Relaxed crystal structures

Rb3TaS4 (I-43m), relaxed in r2SCAN+rVV10:
{"group": "I-43m", "cell": {"a": 7.968}, "sites": [["Ta", "2a", 0, 0, 0], ["Rb", "6b", 0, 0.5, 0.5], ["S", "8c", 0.1656, 0.1656, 0.1656]]}

Rb3TaS4 (P-421c), relaxed in r2SCAN+rVV10:
{"group": "P-42_1c", "cell": {"a": 7.884, "c": 8.214}, "sites": [["Rb", "2a", 0, 0, 0], ["Rb", "4d", 0, 0.5, 0.0948], ["Ta", "2b", 0, 0, 0.5], ["S", "8e", 0.1377, 0.1938, 0.3417]]}

Rb2PdS2 (Immm), relaxed in r2SCAN+rVV10:
{"group": "Immm", "cell": {"a": 9.745, "b": 7.299, "c": 3.635}, "sites": [["Pd", "2a", 0, 0, 0], ["S", "4h", 0, 0.2112, 0.5], ["Rb", "4f", 0.1905, 0.5, 0]]}

Rb2BeS2 (Ibam), relaxed in r2SCAN+rVV10:
{"group": "Ibam", "cell": {"a": 6.779, "b": 12.899, "c": 5.839}, "sites": [["Be", "4a", 0, 0, 0.25], ["S", "8j", 0.1629, 0.0906, 0], ["Rb", "8j", 0.1643, 0.3522, 0]]}
